Relaxed structures: GaSb/Hg0.5Cd0.5Se on GaSb(110)

Each layer is strained to the substrate's lattice, and an alloy is one quasirandom cell.

A superlattice of the two layers (Cd16Ga32Hg16Sb32Se32), relaxed in r2SCAN:
128
Lattice="8.6394 0 0 0 12.218 0 0 0 34.7289" pbc="T T T"
Ga 4.322 0.13 1.079
Ga 8.637 0.129 1.075
Sb 6.48 4.718 1.073
Ga 4.357 6.26 1.085
Ga 8.6 6.265 1.089
Sb 2.16 10.85 1.09
Sb 6.479 10.844 1.086
Sb 2.157 4.813 1.192
Sb 4.326 1.736 3.2
Sb 8.632 1.735 3.196
Sb 4.325 7.856 3.209
Sb 8.634 7.857 3.215
Ga 2.159 3.245 3.303
Ga 6.48 3.275 3.267
Ga 2.16 9.382 3.263
Ga 6.479 9.392 3.271
Ga 0.001 0.207 5.363
Ga 4.319 0.208 5.369
Sb 2.16 4.787 5.442
Sb 6.479 4.787 5.428
Ga 4.321 6.313 5.366
Ga 8.638 6.313 5.371
Sb 2.16 10.897 5.424
Sb 6.479 10.903 5.431
Sb 0 1.734 7.531
Sb 4.319 1.732 7.54
Sb 0 7.846 7.534
Sb 4.319 7.844 7.53
Ga 2.16 3.259 7.597
Ga 6.479 3.259 7.585
Ga 2.16 9.372 7.583
Ga 6.479 9.372 7.585
Ga 0 0.206 9.685
Ga 4.32 0.206 9.699
Sb 6.48 4.788 9.744
Ga -0.001 6.315 9.687
Ga 4.32 6.314 9.684
Sb 2.159 10.898 9.744
Sb 6.48 10.897 9.746
Sb 2.159 4.79 9.751
Sb 0 1.739 11.838
Sb 0 7.843 11.844
Sb 4.32 7.849 11.836
Sb 4.32 1.74 11.853
Ga 2.16 3.264 11.919
Ga 6.479 3.265 11.916
Ga 2.159 9.372 11.913
Ga 6.481 9.372 11.916
Ga 0 0.209 13.984
Ga 4.32 0.239 14.018
Ga 0 6.308 13.987
Ga 4.319 6.317 13.977
Sb 2.165 4.79 14.09
Sb 6.474 4.791 14.089
Sb 2.167 10.915 14.074
Sb 6.473 10.915 14.077
Sb 0 1.76 16.103
Sb 4.318 7.843 16.116
Sb 0.001 7.852 16.112
Sb 4.32 1.665 16.22
Ga 2.197 3.21 16.236
Ga 6.443 3.209 16.234
Ga 2.163 9.345 16.223
Ga 6.476 9.341 16.221
Hg 8.638 0.034 18.165
Hg 4.323 6.108 18.184
Hg 8.638 6.101 18.165
Cd 4.32 12.09 18.338
Se 2.16 4.434 18.353
Se 6.48 4.427 18.355
Se 2.141 10.531 18.358
Se 6.496 10.524 18.363
Hg 2.146 2.811 20.512
Hg 6.492 2.807 20.52
Hg 2.164 8.898 20.543
Cd 6.485 8.927 20.533
Se 0.001 1.251 20.582
Se 4.318 1.265 20.591
Se 4.344 7.386 20.575
Se 8.624 7.388 20.551
Se 6.465 4.343 22.715
Se 2.165 4.362 22.693
Se 2.164 10.465 22.72
Se 6.479 10.453 22.705
Cd 4.322 5.889 22.752
Hg 8.627 5.903 22.758
Cd 4.324 11.99 22.776
Cd 8.639 11.978 22.765
Se 4.339 1.284 24.941
Se 8.631 1.293 24.919
Hg 2.167 2.841 24.872
Cd 6.483 2.835 24.884
Se 4.319 7.413 24.914
Se 8.637 7.434 24.936
Cd 2.165 8.945 24.886
Cd 6.472 8.951 24.885
Se 6.483 4.343 27.064
Se 2.16 4.351 27.076
Hg 0 5.913 27.129
Hg 4.323 5.91 27.123
Se 6.458 10.444 27.075
Se 2.173 10.465 27.057
Cd 4.322 12.008 27.125
Hg 8.629 12.003 27.12
Hg 2.162 2.834 29.249
Hg 6.475 2.829 29.237
Hg 2.171 8.962 29.24
Se 0 1.274 29.328
Se 4.317 1.261 29.32
Se 4.337 7.406 29.33
Se 8.632 7.424 29.322
Cd 6.478 8.958 29.252
Se 6.46 4.339 31.445
Se 6.479 10.466 31.432
Se 2.173 4.329 31.455
Hg 0.008 5.854 31.483
Cd 4.308 5.869 31.487
Se 2.16 10.463 31.455
Cd 0.003 11.987 31.511
Cd 4.316 11.989 31.514
Se 0.018 1.362 33.671
Se 4.305 1.361 33.674
Cd 6.482 2.921 33.687
Se 4.32 7.466 33.664
Se 8.637 7.479 33.679
Cd 2.162 9.064 33.706
Cd 6.475 9.072 33.686
Hg 2.161 3.08 33.862
